Relaxed structures from a DFT study of Ta(CH3O)2 adsorbed on N-terminated ε-TaN(10-11)

They can include metastable forms and reference structures, such as a clean host or a free molecule. Learned potentials proposed many of the starting structures, and made any amorphous part.

A slab (C2H6N48O2Ta49), relaxed in rev-vdW-DF2 with the first 56 atoms held:
107
Lattice="10.7408 0 0 0 10.4199 0 0 0 27.5" pbc="T T F"
N 3.712 1.023 6
N 9.083 3.628 6
N 3.712 6.233 6
N 9.083 8.838 6
Ta 5.541 0 6.553
Ta 0.17 2.605 6.553
Ta 5.541 5.21 6.553
Ta 0.17 7.815 6.553
Ta 2.224 0 6.961
N 7.594 0.559 6.961
Ta 7.594 2.605 6.961
N 2.224 3.164 6.961
Ta 2.224 5.21 6.961
N 7.594 5.769 6.961
Ta 7.594 7.815 6.961
N 2.224 8.374 6.961
Ta 9.648 0 7.369
Ta 4.277 2.605 7.369
Ta 9.648 5.21 7.369
Ta 4.277 7.815 7.369
N 0.735 1.023 7.922
N 6.106 3.628 7.922
N 0.735 6.233 7.922
N 6.106 8.838 7.922
N 5.292 1.023 8.447
N 10.662 3.628 8.447
N 5.292 6.233 8.447
N 10.662 8.838 8.447
Ta 7.12 0 9
Ta 1.75 2.605 9
Ta 7.12 5.21 9
Ta 1.75 7.815 9
Ta 3.803 0 9.408
N 9.174 0.559 9.408
Ta 9.174 2.605 9.408
N 3.803 3.164 9.408
Ta 3.803 5.21 9.408
N 9.174 5.769 9.408
Ta 9.174 7.815 9.408
N 3.803 8.374 9.408
Ta 0.486 0 9.816
Ta 5.857 2.605 9.816
Ta 0.486 5.21 9.816
Ta 5.857 7.815 9.816
N 2.315 1.023 10.369
N 7.685 3.628 10.369
N 2.315 6.233 10.369
N 7.685 8.838 10.369
N 6.872 1.023 10.894
N 1.501 3.628 10.894
N 6.872 6.233 10.894
N 1.501 8.838 10.894
Ta 8.7 0 11.447
Ta 3.33 2.605 11.447
Ta 8.7 5.21 11.447
Ta 3.33 7.815 11.447
N 5.379 3.153 11.846
Ta 5.387 5.195 11.849
N 0.02 5.772 11.842
Ta 5.396 10.397 11.849
N 0.015 0.561 11.858
Ta 0.023 2.601 11.86
Ta 0.021 7.805 11.857
N 5.381 8.359 11.857
Ta 2.073 0.002 12.266
Ta 7.429 2.596 12.26
Ta 2.072 5.2 12.286
Ta 7.435 7.822 12.267
N 3.914 1.012 12.787
N 9.255 3.627 12.787
N 3.899 6.223 12.809
N 9.271 8.84 12.805
N 8.417 1.011 13.336
N 8.399 6.224 13.341
N 3.036 8.813 13.334
N 3.06 3.59 13.354
Ta 10.342 0.035 13.939
Ta 4.983 2.601 13.92
Ta 10.267 5.251 13.886
Ta 4.992 7.815 13.933
Ta 6.874 0 14.273
N 1.653 0.586 14.33
Ta 1.527 2.592 14.303
N 6.995 3.156 14.333
Ta 6.86 5.179 14.255
Ta 1.483 7.849 14.269
N 7.006 8.409 14.323
N 1.612 5.794 14.353
Ta 3.733 0.028 14.595
Ta 9.071 2.653 14.582
Ta 9.099 7.862 14.606
Ta 3.727 5.186 14.676
N 5.425 6.187 15.142
N 5.378 0.971 15.167
N 0.014 8.839 15.156
N 10.707 3.64 15.275
Ta 1.096 4.957 16.234
O 3.031 5.6 16.625
H 4.754 5.97 17.689
C 3.804 5.433 17.822
H 4.004 4.364 18.001
O 0.615 4.761 18.052
H 3.243 5.851 18.67
C 0.169 4.917 19.372
H 10.467 5.916 19.512
H 10.147 4.155 19.602
H 1.01 4.798 20.075

A slab (C2H6N48O2Ta49), relaxed in rev-vdW-DF2 with the first 56 atoms held:
107
Lattice="10.7408 0 0 0 10.4199 0 0 0 27.5" pbc="T T F"
N 3.712 1.023 6
N 9.083 3.628 6
N 3.712 6.233 6
N 9.083 8.838 6
Ta 5.541 0 6.553
Ta 0.17 2.605 6.553
Ta 5.541 5.21 6.553
Ta 0.17 7.815 6.553
Ta 2.224 0 6.961
N 7.594 0.559 6.961
Ta 7.594 2.605 6.961
N 2.224 3.164 6.961
Ta 2.224 5.21 6.961
N 7.594 5.769 6.961
Ta 7.594 7.815 6.961
N 2.224 8.374 6.961
Ta 9.648 0 7.369
Ta 4.277 2.605 7.369
Ta 9.648 5.21 7.369
Ta 4.277 7.815 7.369
N 0.735 1.023 7.922
N 6.106 3.628 7.922
N 0.735 6.233 7.922
N 6.106 8.838 7.922
N 5.292 1.023 8.447
N 10.662 3.628 8.447
N 5.292 6.233 8.447
N 10.662 8.838 8.447
Ta 7.12 0 9
Ta 1.75 2.605 9
Ta 7.12 5.21 9
Ta 1.75 7.815 9
Ta 3.803 0 9.408
N 9.174 0.559 9.408
Ta 9.174 2.605 9.408
N 3.803 3.164 9.408
Ta 3.803 5.21 9.408
N 9.174 5.769 9.408
Ta 9.174 7.815 9.408
N 3.803 8.374 9.408
Ta 0.486 0 9.816
Ta 5.857 2.605 9.816
Ta 0.486 5.21 9.816
Ta 5.857 7.815 9.816
N 2.315 1.023 10.369
N 7.685 3.628 10.369
N 2.315 6.233 10.369
N 7.685 8.838 10.369
N 6.872 1.023 10.894
N 1.501 3.628 10.894
N 6.872 6.233 10.894
N 1.501 8.838 10.894
Ta 8.7 0 11.447
Ta 3.33 2.605 11.447
Ta 8.7 5.21 11.447
Ta 3.33 7.815 11.447
N 5.379 3.153 11.846
Ta 5.387 5.195 11.849
N 0.02 5.772 11.842
Ta 5.396 10.397 11.849
N 0.015 0.561 11.858
Ta 0.023 2.601 11.86
Ta 0.021 7.805 11.857
N 5.381 8.358 11.858
Ta 2.073 0.002 12.266
Ta 7.429 2.596 12.26
Ta 2.072 5.2 12.286
Ta 7.435 7.822 12.268
N 3.914 1.012 12.787
N 9.256 3.627 12.787
N 3.899 6.223 12.809
N 9.272 8.84 12.805
N 8.417 1.011 13.336
N 8.399 6.224 13.341
N 3.036 8.813 13.334
N 3.06 3.59 13.354
Ta 10.342 0.034 13.938
Ta 4.983 2.601 13.92
Ta 10.267 5.251 13.887
Ta 4.991 7.815 13.934
Ta 6.874 0 14.273
N 1.653 0.585 14.33
Ta 1.527 2.592 14.302
N 6.995 3.156 14.333
Ta 6.86 5.178 14.255
Ta 1.484 7.848 14.269
N 7.006 8.408 14.323
N 1.611 5.793 14.353
Ta 3.733 0.027 14.595
Ta 9.071 2.652 14.582
Ta 9.099 7.862 14.606
Ta 3.727 5.185 14.676
N 5.424 6.187 15.142
N 5.378 0.971 15.167
N 0.014 8.838 15.156
N 10.707 3.639 15.273
Ta 1.098 4.951 16.236
O 3.032 5.593 16.628
H 4.755 5.959 17.695
C 3.809 5.412 17.822
H 4.016 4.343 17.983
O 0.626 4.716 18.051
H 3.246 5.814 18.676
C 0.175 4.793 19.376
H 10.158 4.015 19.56
H 10.468 5.78 19.571
H 1.015 4.639 20.073

A slab (C2H6N48O2Ta49), relaxed in rev-vdW-DF2 with the first 56 atoms held:
107
Lattice="10.7408 0 0 0 10.4199 0 0 0 27.5" pbc="T T F"
N 3.712 1.023 6
N 9.083 3.628 6
N 3.712 6.233 6
N 9.083 8.838 6
Ta 5.541 0 6.553
Ta 0.17 2.605 6.553
Ta 5.541 5.21 6.553
Ta 0.17 7.815 6.553
Ta 2.224 0 6.961
N 7.594 0.559 6.961
Ta 7.594 2.605 6.961
N 2.224 3.164 6.961
Ta 2.224 5.21 6.961
N 7.594 5.769 6.961
Ta 7.594 7.815 6.961
N 2.224 8.374 6.961
Ta 9.648 0 7.369
Ta 4.277 2.605 7.369
Ta 9.648 5.21 7.369
Ta 4.277 7.815 7.369
N 0.735 1.023 7.922
N 6.106 3.628 7.922
N 0.735 6.233 7.922
N 6.106 8.838 7.922
N 5.292 1.023 8.447
N 10.662 3.628 8.447
N 5.292 6.233 8.447
N 10.662 8.838 8.447
Ta 7.12 0 9
Ta 1.75 2.605 9
Ta 7.12 5.21 9
Ta 1.75 7.815 9
Ta 3.803 0 9.408
N 9.174 0.559 9.408
Ta 9.174 2.605 9.408
N 3.803 3.164 9.408
Ta 3.803 5.21 9.408
N 9.174 5.769 9.408
Ta 9.174 7.815 9.408
N 3.803 8.374 9.408
Ta 0.486 0 9.816
Ta 5.857 2.605 9.816
Ta 0.486 5.21 9.816
Ta 5.857 7.815 9.816
N 2.315 1.023 10.369
N 7.685 3.628 10.369
N 2.315 6.233 10.369
N 7.685 8.838 10.369
N 6.872 1.023 10.894
N 1.501 3.628 10.894
N 6.872 6.233 10.894
N 1.501 8.838 10.894
Ta 8.7 0 11.447
Ta 3.33 2.605 11.447
Ta 8.7 5.21 11.447
Ta 3.33 7.815 11.447
Ta 0.025 2.582 11.849
N 0.008 5.758 11.846
Ta 0.017 7.8 11.849
N 5.391 8.377 11.842
N 0.011 0.544 11.858
N 5.385 3.166 11.858
Ta 5.393 5.206 11.86
Ta 5.391 10.41 11.857
Ta 2.064 0.007 12.267
Ta 7.444 2.607 12.266
Ta 2.059 5.201 12.26
Ta 7.443 7.805 12.286
N 3.901 1.025 12.805
N 9.284 3.617 12.787
N 3.885 6.232 12.787
N 9.27 8.828 12.809
N 8.407 0.998 13.334
N 3.047 3.615 13.336
N 3.028 8.829 13.341
N 8.431 6.195 13.354
Ta 10.362 0 13.934
Ta 4.972 2.639 13.938
Ta 10.353 5.206 13.92
Ta 4.896 7.856 13.887
Ta 6.854 0.033 14.269
N 1.635 0.593 14.323
Ta 1.503 2.605 14.273
N 7.023 3.191 14.33
Ta 6.898 5.197 14.302
N 1.624 5.761 14.333
Ta 1.489 7.783 14.255
N 6.982 8.398 14.353
Ta 3.728 0.047 14.606
Ta 9.103 2.632 14.595
Ta 3.7 5.257 14.582
Ta 9.097 7.79 14.676
N 0.054 8.792 15.142
N 5.385 1.023 15.156
N 0.007 3.576 15.167
N 5.337 6.244 15.272
Ta 6.469 7.554 16.236
O 8.402 8.195 16.629
H 10.123 8.568 17.697
C 9.18 8.016 17.822
H 9.394 6.946 17.98
O 5.997 7.309 18.05
H 8.614 8.41 18.678
C 5.527 7.353 19.37
H 4.789 6.552 19.532
H 5.048 8.324 19.572
H 6.362 7.214 20.076

A slab (C2H6N48O2Ta49), relaxed in rev-vdW-DF2 with the first 56 atoms held:
107
Lattice="10.7408 0 0 0 10.4199 0 0 0 27.5" pbc="T T F"
N 3.712 1.023 6
N 9.083 3.628 6
N 3.712 6.233 6
N 9.083 8.838 6
Ta 5.541 0 6.553
Ta 0.17 2.605 6.553
Ta 5.541 5.21 6.553
Ta 0.17 7.815 6.553
Ta 2.224 0 6.961
N 7.594 0.559 6.961
Ta 7.594 2.605 6.961
N 2.224 3.164 6.961
Ta 2.224 5.21 6.961
N 7.594 5.769 6.961
Ta 7.594 7.815 6.961
N 2.224 8.374 6.961
Ta 9.648 0 7.369
Ta 4.277 2.605 7.369
Ta 9.648 5.21 7.369
Ta 4.277 7.815 7.369
N 0.735 1.023 7.922
N 6.106 3.628 7.922
N 0.735 6.233 7.922
N 6.106 8.838 7.922
N 5.292 1.023 8.447
N 10.662 3.628 8.447
N 5.292 6.233 8.447
N 10.662 8.838 8.447
Ta 7.12 0 9
Ta 1.75 2.605 9
Ta 7.12 5.21 9
Ta 1.75 7.815 9
Ta 3.803 0 9.408
N 9.174 0.559 9.408
Ta 9.174 2.605 9.408
N 3.803 3.164 9.408
Ta 3.803 5.21 9.408
N 9.174 5.769 9.408
Ta 9.174 7.815 9.408
N 3.803 8.374 9.408
Ta 0.486 0 9.816
Ta 5.857 2.605 9.816
Ta 0.486 5.21 9.816
Ta 5.857 7.815 9.816
N 2.315 1.023 10.369
N 7.685 3.628 10.369
N 2.315 6.233 10.369
N 7.685 8.838 10.369
N 6.872 1.023 10.894
N 1.501 3.628 10.894
N 6.872 6.233 10.894
N 1.501 8.838 10.894
Ta 8.7 0 11.447
Ta 3.33 2.605 11.447
Ta 8.7 5.21 11.447
Ta 3.33 7.815 11.447
Ta 0.026 2.581 11.85
N 0.009 5.758 11.845
N 5.392 8.379 11.836
N 0.011 0.542 11.86
N 5.386 3.167 11.858
Ta 5.393 5.208 11.861
Ta 0.016 7.801 11.852
Ta 5.389 10.412 11.855
Ta 2.064 0.007 12.268
Ta 7.445 2.607 12.268
Ta 2.059 5.2 12.262
Ta 7.444 7.803 12.28
N 3.901 1.026 12.806
N 9.286 3.617 12.787
N 3.882 6.23 12.786
N 9.269 8.825 12.813
N 8.406 0.997 13.334
N 3.051 3.618 13.341
N 3.027 8.828 13.34
N 8.433 6.193 13.355
Ta 4.974 2.64 13.94
Ta 10.356 5.2 13.917
Ta 4.894 7.851 13.872
Ta 10.358 10.414 13.937
Ta 6.858 0.025 14.276
N 1.635 0.591 14.322
Ta 1.507 2.603 14.272
N 7.025 3.198 14.332
Ta 6.898 5.205 14.302
N 1.624 5.761 14.336
Ta 1.489 7.784 14.256
N 6.968 8.395 14.316
Ta 3.731 0.047 14.607
Ta 9.103 2.631 14.597
Ta 3.705 5.267 14.589
Ta 9.087 7.784 14.696
N 0.052 8.787 15.146
N 5.385 1.022 15.155
N 0.009 3.57 15.166
N 5.35 6.262 15.285
Ta 6.445 7.628 16.223
O 8.455 8.086 16.646
H 8.64 10.002 17.468
H 10.046 8.912 17.668
C 8.949 8.963 17.672
O 5.911 7.554 18.037
H 8.547 8.63 18.64
C 5.329 7.796 19.29
H 4.801 8.763 19.287
H 4.606 6.998 19.526
H 6.103 7.814 20.074

A slab (C2H6N48O2Ta49), relaxed in rev-vdW-DF2 with the first 56 atoms held:
107
Lattice="10.7408 0 0 0 10.4199 0 0 0 27.5" pbc="T T F"
N 3.712 1.023 6
N 9.083 3.628 6
N 3.712 6.233 6
N 9.083 8.838 6
Ta 5.541 0 6.553
Ta 0.17 2.605 6.553
Ta 5.541 5.21 6.553
Ta 0.17 7.815 6.553
Ta 2.224 0 6.961
N 7.594 0.559 6.961
Ta 7.594 2.605 6.961
N 2.224 3.164 6.961
Ta 2.224 5.21 6.961
N 7.594 5.769 6.961
Ta 7.594 7.815 6.961
N 2.224 8.374 6.961
Ta 9.648 0 7.369
Ta 4.277 2.605 7.369
Ta 9.648 5.21 7.369
Ta 4.277 7.815 7.369
N 0.735 1.023 7.922
N 6.106 3.628 7.922
N 0.735 6.233 7.922
N 6.106 8.838 7.922
N 5.292 1.023 8.447
N 10.662 3.628 8.447
N 5.292 6.233 8.447
N 10.662 8.838 8.447
Ta 7.12 0 9
Ta 1.75 2.605 9
Ta 7.12 5.21 9
Ta 1.75 7.815 9
Ta 3.803 0 9.408
N 9.174 0.559 9.408
Ta 9.174 2.605 9.408
N 3.803 3.164 9.408
Ta 3.803 5.21 9.408
N 9.174 5.769 9.408
Ta 9.174 7.815 9.408
N 3.803 8.374 9.408
Ta 0.486 0 9.816
Ta 5.857 2.605 9.816
Ta 0.486 5.21 9.816
Ta 5.857 7.815 9.816
N 2.315 1.023 10.369
N 7.685 3.628 10.369
N 2.315 6.233 10.369
N 7.685 8.838 10.369
N 6.872 1.023 10.894
N 1.501 3.628 10.894
N 6.872 6.233 10.894
N 1.501 8.838 10.894
Ta 8.7 0 11.447
Ta 3.33 2.605 11.447
Ta 8.7 5.21 11.447
Ta 3.33 7.815 11.447
N 5.379 3.153 11.846
Ta 5.387 5.195 11.849
N 0.02 5.772 11.842
Ta 5.396 10.397 11.849
N 0.015 0.56 11.858
Ta 0.023 2.601 11.86
Ta 0.021 7.805 11.857
N 5.381 8.358 11.858
Ta 2.073 0.002 12.266
Ta 7.429 2.596 12.26
Ta 2.072 5.2 12.286
Ta 7.435 7.822 12.268
N 3.914 1.012 12.787
N 9.256 3.627 12.787
N 3.899 6.223 12.809
N 9.272 8.84 12.805
N 8.417 1.01 13.336
N 8.399 6.224 13.342
N 3.036 8.813 13.334
N 3.06 3.59 13.353
Ta 10.342 0.034 13.938
Ta 4.983 2.601 13.92
Ta 10.267 5.251 13.887
Ta 4.991 7.815 13.934
Ta 6.873 0 14.273
N 1.653 0.585 14.33
Ta 1.528 2.592 14.302
N 6.995 3.156 14.333
Ta 6.86 5.178 14.255
Ta 1.484 7.847 14.269
N 7.006 8.408 14.323
N 1.611 5.793 14.353
Ta 3.733 0.027 14.595
Ta 9.07 2.652 14.582
Ta 9.099 7.862 14.606
Ta 3.727 5.185 14.676
N 5.424 6.187 15.143
N 5.378 0.971 15.167
N 0.015 8.838 15.156
N 10.708 3.638 15.271
Ta 1.1 4.946 16.238
O 3.032 5.59 16.63
H 4.75 5.966 17.7
C 3.813 5.405 17.821
H 4.035 4.336 17.967
O 0.64 4.671 18.05
H 3.244 5.786 18.681
C 0.186 4.653 19.376
H 10.206 3.831 19.514
H 10.43 5.605 19.623
H 1.032 4.502 20.066
